Relaxed structures from a DFT study of the etch step (*N)2(*NH)Si(OH) + H2O(g) → (*N)2Si(OH)2···*NH2 (H2O adding across the Si-N back bond (to *NH), with a neighbouring group of the surface as the proton's relay) on β-Si3N4(0001) with 6.0 NH2 and 6.0 NH per nm²

They can include metastable forms, forms that only their symmetry keeps from distorting, and reference structures, such as a clean host or a free molecule. Many lattices were held, and may come from another functional. Learned potentials proposed many of the starting structures, and made any amorphous part.

A slab (46 H, 68 N, 2 O and 45 Si atoms), relaxed in r2SCAN+rVV10 with the first 60 atoms held:
161
Lattice="13.1581 0 0 -6.5791 11.3953 0 0 0 25" pbc="T T F"
H 10.907 0.976 6
H 6.859 1.361 6
H 1.971 1.461 6
H 4.328 4.775 6
H 0.28 5.159 6
H 8.55 5.26 6
H -2.251 8.573 6
H 6.859 8.958 6
H 1.971 9.058 6
H 4.546 1.866 6.36
H -0.657 2.727 6.36
H 9.268 3.005 6.359
H -2.033 5.664 6.36
H 5.922 6.525 6.36
H 2.69 6.803 6.359
H 4.546 9.463 6.36
H -0.657 10.323 6.36
H -3.89 10.602 6.359
N 8.772 0 7.197
Si 10.487 0.212 7.197
Si 7.731 1.378 7.197
Si 1.52 2.207 7.197
N -0.203 2.392 7.197
N 4.609 2.426 7.197
N 8.752 2.779 7.197
N 2.193 3.798 7.197
Si 3.908 4.011 7.197
Si 1.152 5.177 7.197
Si 8.099 6.006 7.197
N -1.97 6.225 7.197
N 6.376 6.19 7.197
N 2.173 6.577 7.197
N -4.386 7.597 7.197
Si -2.672 7.809 7.197
Si 7.731 8.975 7.197
Si 1.52 9.804 7.197
N -0.203 9.989 7.197
N 4.609 10.023 7.197
N -4.406 10.375 7.197
N 4.386 0 8.649
N 10.985 1.02 8.649
N 1.97 1.372 8.649
N 6.782 1.406 8.649
Si 5.059 1.591 8.649
Si -1.152 2.42 8.649
Si 9.251 3.586 8.649
N -2.193 3.798 8.649
N 4.406 4.818 8.649
N 0.203 5.205 8.649
N 8.549 5.171 8.649
Si -1.52 5.39 8.649
Si 5.427 6.218 8.649
Si 2.672 7.384 8.649
N 4.386 7.597 8.649
N -2.173 8.617 8.649
N 1.97 8.969 8.649
N 6.782 9.003 8.649
Si 5.059 9.188 8.649
Si -1.152 10.017 8.649
Si -3.908 11.183 8.649
Si 10.506 0.197 10.11
Si 7.741 1.378 10.097
Si 1.516 2.19 10.147
N -0.22 2.404 10.106
N 4.619 2.413 10.089
N 8.755 2.784 10.087
N 2.189 3.785 10.119
Si 3.906 3.996 10.099
Si 1.161 5.176 10.096
Si 8.074 6.008 10.1
N -1.967 6.222 10.083
N 6.352 6.182 10.099
N 2.176 6.585 10.089
N 8.769 7.596 10.132
Si -2.67 7.804 10.098
Si 7.741 8.99 10.099
Si 1.509 9.8 10.104
N -0.215 9.989 10.093
N 4.63 10.01 10.099
N -4.39 10.384 10.093
N 2.207 11.391 10.137
N 6.805 1.403 11.548
Si -1.214 2.449 11.509
Si 9.216 3.608 11.539
N 0.204 5.205 11.543
Si -1.51 5.403 11.534
Si 2.671 7.389 11.549
N 4.389 0.004 11.64
N 11.017 1 11.583
N 1.904 1.346 11.619
Si 5.084 1.594 11.55
N 10.927 3.826 11.596
N 4.37 4.8 11.554
N 8.505 5.171 11.553
Si 5.398 6.181 11.56
N 4.388 7.587 11.638
N -2.163 8.593 11.556
N 1.95 8.962 11.555
N 6.803 9.011 11.557
Si 5.082 9.168 11.554
Si -1.163 10.007 11.553
Si -3.909 11.198 11.558
N 4.621 2.478 12.918
N 8.756 2.715 12.922
N -2.017 6.238 12.929
N 6.403 6.196 12.946
N 2.188 6.501 12.923
N -0.16 10.013 12.937
N 4.551 10.018 12.932
N -4.34 10.253 12.93
Si 10.477 0.189 13.034
Si 7.722 1.354 13.013
N -0.296 2.647 13.022
Si 3.819 3.981 13
Si 1.171 5.136 12.992
Si 8.094 5.984 13.024
Si -2.679 7.807 13.013
Si 7.738 8.914 13.009
Si 1.534 9.795 13.017
N 2.11 3.713 13.121
Si 1.47 2.003 13.241
N 8.778 7.559 13.184
N 2.192 11.389 13.176
H -0.427 3.603 13.386
H 4.209 1.861 13.621
H 9.464 2.782 13.647
H -2.429 5.601 13.611
H 2.945 6.436 13.607
H 6.053 6.858 13.64
H 4.119 9.381 13.604
H -3.564 10.173 13.591
H -0.494 10.701 13.614
H -0.871 2.11 13.69
H -5.501 11.259 13.779
O 0.539 0.668 13.904
N 6.735 1.292 14.425
N 4.233 4.896 14.417
N 0.145 5.119 14.39
N 8.653 5.144 14.432
N -2.234 8.702 14.423
N 6.731 8.879 14.409
N 2.098 8.959 14.416
N 10.991 1.004 14.475
O 2.626 1.708 14.492
H -0.475 5.901 14.546
H 1.811 7.998 14.544
H -1.253 8.92 14.541
H 6.062 9.631 14.511
H 6.048 2.019 14.571
H 8.255 4.23 14.601
H 5.22 5.071 14.559
H 11.911 0.718 14.808
H 2.355 0.93 14.987
H 10.316 1.047 15.225
H 0.592 4.801 15.239
H 7.19 1.01 15.281
H 3.815 4.505 15.253
H 8.609 5.71 15.271
H -2.647 8.367 15.284
H 7.226 8.711 15.275
H 2.072 9.482 15.28
